Relaxed crystal structures

Zr15RhSi16 (C2), relaxed in r2SCAN:
{"group": "C2", "cell": {"a": 13.534, "b": 9.913, "c": 8.384, "beta": 97.01}, "sites": [["Zr", "2a", 0, 0, 0], ["Zr", "4c", 0.0627, 0.2087, 0.3103], ["Zr", "4c", 0.0628, 0.7094, 0.8116], ["Zr", "4c", 0.1248, 0.5002, 0.123], ["Zr", "4c", 0.1251, 0.999, 0.6241], ["Zr", "4c", 0.1861, 0.2123, 0.9346], ["Zr", "4c", 0.1896, 0.7113, 0.4377], ["Zr", "4c", 0.2481, 0.0013, 0.2504], ["Rh", "2b", 0, 0.467, 0.5], ["Si", "2a", 0, 0.2814, 0], ["Si", "2b", 0, 0.7717, 0.5], ["Si", "4c", 0.0592, 0.4345, 0.8038], ["Si", "4c", 0.0619, 0.9318, 0.3137], ["Si", "4c", 0.1226, 0.2762, 0.6218], ["Si", "4c", 0.125, 0.7763, 0.1251], ["Si", "4c", 0.1818, 0.434, 0.4357], ["Si", "4c", 0.1875, 0.9331, 0.9373], ["Si", "4c", 0.2493, 0.2781, 0.25]]}

Zr15GaSi16 (C2), relaxed in r2SCAN:
{"group": "C2", "cell": {"a": 13.556, "b": 10.002, "c": 8.381, "beta": 96.86}, "sites": [["Zr", "2a", 0, 0, 0], ["Zr", "4c", 0.0613, 0.7086, 0.8087], ["Zr", "4c", 0.062, 0.2106, 0.3127], ["Zr", "4c", 0.1243, 0.4972, 0.1236], ["Zr", "4c", 0.1273, 0.0005, 0.6255], ["Zr", "4c", 0.1837, 0.7078, 0.4361], ["Zr", "4c", 0.1879, 0.2087, 0.9394], ["Zr", "4c", 0.2495, 0.9992, 0.249], ["Ga", "2b", 0, 0.5542, 0.5], ["Si", "2a", 0, 0.2774, 0], ["Si", "2b", 0, 0.7962, 0.5], ["Si", "4c", 0.0605, 0.4299, 0.8055], ["Si", "4c", 0.0632, 0.9371, 0.3099], ["Si", "4c", 0.1243, 0.7759, 0.1232], ["Si", "4c", 0.1266, 0.2746, 0.6252], ["Si", "4c", 0.1832, 0.4303, 0.4375], ["Si", "4c", 0.1875, 0.9312, 0.9372], ["Si", "4c", 0.2494, 0.7759, 0.7477]]}

Zr15GaSi16 (C2), relaxed in LDA:
{"group": "C2", "cell": {"a": 13.342, "b": 9.865, "c": 8.287, "beta": 97.33}, "sites": [["Zr", "2a", 0, 0, 0], ["Zr", "4c", 0.0614, 0.7078, 0.8092], ["Zr", "4c", 0.0622, 0.2095, 0.3123], ["Zr", "4c", 0.1247, 0.4975, 0.1224], ["Zr", "4c", 0.127, 0.0003, 0.6256], ["Zr", "4c", 0.1846, 0.7074, 0.4363], ["Zr", "4c", 0.1877, 0.2083, 0.9386], ["Zr", "4c", 0.2498, 0.9993, 0.2493], ["Ga", "2b", 0, 0.5487, 0.5], ["Si", "2a", 0, 0.2767, 0], ["Si", "2b", 0, 0.7936, 0.5], ["Si", "4c", 0.0598, 0.4308, 0.8047], ["Si", "4c", 0.0631, 0.9367, 0.3101], ["Si", "4c", 0.1244, 0.7749, 0.1234], ["Si", "4c", 0.1263, 0.2732, 0.6248], ["Si", "4c", 0.1829, 0.4311, 0.4366], ["Si", "4c", 0.1872, 0.9316, 0.9374], ["Si", "4c", 0.2495, 0.7751, 0.7484]]}

Zr15RuSi16 (C2), relaxed in r2SCAN:
{"group": "C2", "cell": {"a": 13.522, "b": 9.882, "c": 8.377, "beta": 96.99}, "sites": [["Zr", "2a", 0, 0, 0], ["Zr", "4c", 0.0624, 0.209, 0.3109], ["Zr", "4c", 0.0633, 0.7098, 0.8131], ["Zr", "4c", 0.124, 0.5004, 0.1234], ["Zr", "4c", 0.1258, 0.9979, 0.624], ["Zr", "4c", 0.1858, 0.2125, 0.934], ["Zr", "4c", 0.1906, 0.7112, 0.4379], ["Zr", "4c", 0.2486, 0.0015, 0.2518], ["Ru", "2b", 0, 0.4846, 0.5], ["Si", "2a", 0, 0.2816, 0], ["Si", "2b", 0, 0.7596, 0.5], ["Si", "4c", 0.0596, 0.4347, 0.8028], ["Si", "4c", 0.0614, 0.9301, 0.3148], ["Si", "4c", 0.1219, 0.2768, 0.6212], ["Si", "4c", 0.1253, 0.777, 0.1256], ["Si", "4c", 0.1805, 0.4346, 0.4358], ["Si", "4c", 0.1881, 0.9339, 0.9383], ["Si", "4c", 0.2487, 0.2788, 0.2496]]}

Zr15AlSi16 (C2), relaxed in r2SCAN:
{"group": "C2", "cell": {"a": 13.56, "b": 9.937, "c": 8.379, "beta": 96.87}, "sites": [["Zr", "2a", 0, 0, 0], ["Zr", "4c", 0.0615, 0.2115, 0.3135], ["Zr", "4c", 0.0619, 0.708, 0.8094], ["Zr", "4c", 0.1244, 0.4983, 0.125], ["Zr", "4c", 0.1262, 0.9994, 0.6248], ["Zr", "4c", 0.1852, 0.7079, 0.4367], ["Zr", "4c", 0.1872, 0.2096, 0.9383], ["Zr", "4c", 0.249, 1, 0.2492], ["Al", "2b", 0, 0.5252, 0.5], ["Si", "2a", 0, 0.2781, 0], ["Si", "2b", 0, 0.7828, 0.5], ["Si", "4c", 0.0616, 0.4319, 0.8069], ["Si", "4c", 0.0623, 0.9341, 0.3115], ["Si", "4c", 0.1245, 0.7762, 0.1235], ["Si", "4c", 0.1268, 0.2747, 0.6253], ["Si", "4c", 0.1847, 0.432, 0.4383], ["Si", "4c", 0.1874, 0.9317, 0.937], ["Si", "4c", 0.2498, 0.2764, 0.2513]]}

Zr15IrSi16 (C2), relaxed in r2SCAN:
{"group": "C2", "cell": {"a": 13.52, "b": 9.909, "c": 8.386, "beta": 97.15}, "sites": [["Zr", "2a", 0, 0, 0], ["Zr", "4c", 0.0627, 0.2082, 0.3099], ["Zr", "4c", 0.0627, 0.7088, 0.811], ["Zr", "4c", 0.1248, 0.5004, 0.1226], ["Zr", "4c", 0.125, 0.999, 0.6238], ["Zr", "4c", 0.1858, 0.2125, 0.9339], ["Zr", "4c", 0.1896, 0.711, 0.4381], ["Zr", "4c", 0.2481, 0.0014, 0.2506], ["Ir", "2b", 0, 0.4643, 0.5], ["Si", "2a", 0, 0.2816, 0], ["Si", "2b", 0, 0.7713, 0.5], ["Si", "4c", 0.0592, 0.4341, 0.8039], ["Si", "4c", 0.062, 0.9314, 0.3135], ["Si", "4c", 0.1226, 0.2757, 0.6214], ["Si", "4c", 0.125, 0.7764, 0.1249], ["Si", "4c", 0.1819, 0.4339, 0.4355], ["Si", "4c", 0.1875, 0.9331, 0.9374], ["Si", "4c", 0.249, 0.2782, 0.2494]]}

Zr15MnSi16 (C2), relaxed in r2SCAN:
{"group": "C2", "cell": {"a": 13.559, "b": 9.907, "c": 8.389, "beta": 96.85}, "sites": [["Zr", "2a", 0, 0, 0], ["Zr", "4c", 0.0618, 0.211, 0.3131], ["Zr", "4c", 0.0626, 0.7094, 0.812], ["Zr", "4c", 0.1248, 0.4993, 0.1244], ["Zr", "4c", 0.1256, 0.9992, 0.6246], ["Zr", "4c", 0.187, 0.2106, 0.9377], ["Zr", "4c", 0.1878, 0.71, 0.4373], ["Zr", "4c", 0.2486, 0.0008, 0.2495], ["Mn", "2b", 0, 0.5006, 0.5], ["Si", "2a", 0, 0.2793, 0], ["Si", "2b", 0, 0.7729, 0.5], ["Si", "4c", 0.061, 0.4342, 0.8065], ["Si", "4c", 0.0618, 0.9322, 0.3134], ["Si", "4c", 0.125, 0.2766, 0.6248], ["Si", "4c", 0.1249, 0.7766, 0.1248], ["Si", "4c", 0.1838, 0.4341, 0.4376], ["Si", "4c", 0.1874, 0.9325, 0.9372], ["Si", "4c", 0.2497, 0.2774, 0.251]]}

Zr15PdSi16 (C2), relaxed in r2SCAN:
{"group": "C2", "cell": {"a": 13.602, "b": 9.892, "c": 8.388, "beta": 96.44}, "sites": [["Zr", "2a", 0, 0, 0], ["Zr", "4c", 0.0615, 0.2137, 0.3141], ["Zr", "4c", 0.063, 0.7113, 0.8131], ["Zr", "4c", 0.1244, 0.4992, 0.1254], ["Zr", "4c", 0.1259, 0.9985, 0.6245], ["Zr", "4c", 0.187, 0.2124, 0.9384], ["Zr", "4c", 0.1889, 0.7128, 0.4371], ["Zr", "4c", 0.247, 0.0016, 0.2485], ["Pd", "2b", 0, 0.5151, 0.5], ["Si", "2a", 0, 0.2809, 0], ["Si", "2b", 0, 0.7741, 0.5], ["Si", "4c", 0.0611, 0.436, 0.8055], ["Si", "4c", 0.0616, 0.9339, 0.3137], ["Si", "4c", 0.1249, 0.7765, 0.1253], ["Si", "4c", 0.1256, 0.2748, 0.6262], ["Si", "4c", 0.1824, 0.4355, 0.4385], ["Si", "4c", 0.1875, 0.9336, 0.9369], ["Si", "4c", 0.2495, 0.2781, 0.2516]]}

Zr15MnSi16 (C2), relaxed in LDA:
{"group": "C2", "cell": {"a": 13.324, "b": 9.765, "c": 8.275, "beta": 97.22}, "sites": [["Zr", "2a", 0, 0, 0], ["Zr", "4c", 0.0618, 0.2095, 0.3125], ["Zr", "4c", 0.0629, 0.7089, 0.812], ["Zr", "4c", 0.1246, 0.4998, 0.1217], ["Zr", "4c", 0.1264, 0.9983, 0.624], ["Zr", "4c", 0.1865, 0.2111, 0.9361], ["Zr", "4c", 0.1886, 0.7101, 0.4377], ["Zr", "4c", 0.2488, 0.0007, 0.2508], ["Mn", "2b", 0, 0.4925, 0.5], ["Si", "2a", 0, 0.2794, 0], ["Si", "2b", 0, 0.7637, 0.5], ["Si", "4c", 0.0593, 0.4358, 0.8016], ["Si", "4c", 0.0613, 0.9313, 0.3145], ["Si", "4c", 0.1238, 0.2755, 0.6232], ["Si", "4c", 0.1249, 0.7758, 0.125], ["Si", "4c", 0.18, 0.436, 0.4366], ["Si", "4c", 0.1877, 0.9339, 0.9378], ["Si", "4c", 0.2489, 0.2773, 0.2504]]}
